Relaxed crystal structures

KAgZnTe2 (I-4m2), relaxed in r2SCAN+rVV10:
{"group": "I-4m2", "cell": {"a": 4.357, "c": 15.062}, "sites": [["K", "2a", 0, 0, 0], ["Ag", "2c", 0, 0.5, 0.25], ["Zn", "2d", 0, 0.5, 0.75], ["Te", "4e", 0, 0, 0.3657]]}

KAgZnTe2 (Cmme), relaxed in r2SCAN+rVV10:
{"group": "Cmme", "cell": {"a": 6.337, "b": 14.937, "c": 6.083}, "sites": [["K", "4g", 0, 0.25, 0.7352], ["Zn", "4a", 0.25, 0, 0], ["Ag", "4b", 0.25, 0, 0.5], ["Te", "8m", 0, 0.114, 0.2245]]}

KInTe2 (I-4m2), relaxed in r2SCAN+rVV10:
{"group": "I-4m2", "cell": {"a": 4.35, "c": 15.15}, "sites": [["K", "2a", 0, 0, 0], ["In", "2c", 0, 0.5, 0.25], ["Te", "4e", 0, 0, 0.3669]]}

KAuTe2 (P4/mbm), relaxed in r2SCAN+rVV10:
{"group": "P4/mbm", "cell": {"a": 8.104, "c": 3.979}, "sites": [["K", "2a", 0, 0, 0], ["Au", "2d", 0, 0.5, 0], ["Te", "4h", 0.1553, 0.6553, 0.5]]}

K2Hg3Te4 (Ibam), relaxed in r2SCAN+rVV10:
{"group": "Ibam", "cell": {"a": 7.002, "b": 11.785, "c": 15.365}, "sites": [["K", "8j", 0.1987, 0.1208, 0], ["Hg", "4b", 0.5, 0, 0.25], ["Hg", "8g", 0, 0.1642, 0.25], ["Te", "16k", 0.2282, 0.3706, 0.1315]]}

K2Cd3Te4 (Ibam), relaxed in r2SCAN+rVV10:
{"group": "Ibam", "cell": {"a": 6.622, "b": 12.442, "c": 15.212}, "sites": [["K", "8j", 0.2352, 0.1256, 0], ["Cd", "4b", 0.5, 0, 0.25], ["Cd", "8g", 0, 0.2255, 0.25], ["Te", "16k", 0.2315, 0.3718, 0.1331]]}

K2Cd3Te4 (P42/mcm), relaxed in r2SCAN+rVV10:
{"group": "P4_2/mcm", "cell": {"a": 6.393, "c": 15.135}, "sites": [["K", "4j", 0.2615, 0.2615, 0.5], ["Cd", "2d", 0.5, 0.5, 0.25], ["Cd", "4e", 0, 0.5, 0.25], ["Te", "8o", 0.2474, 0.2474, 0.1339]]}
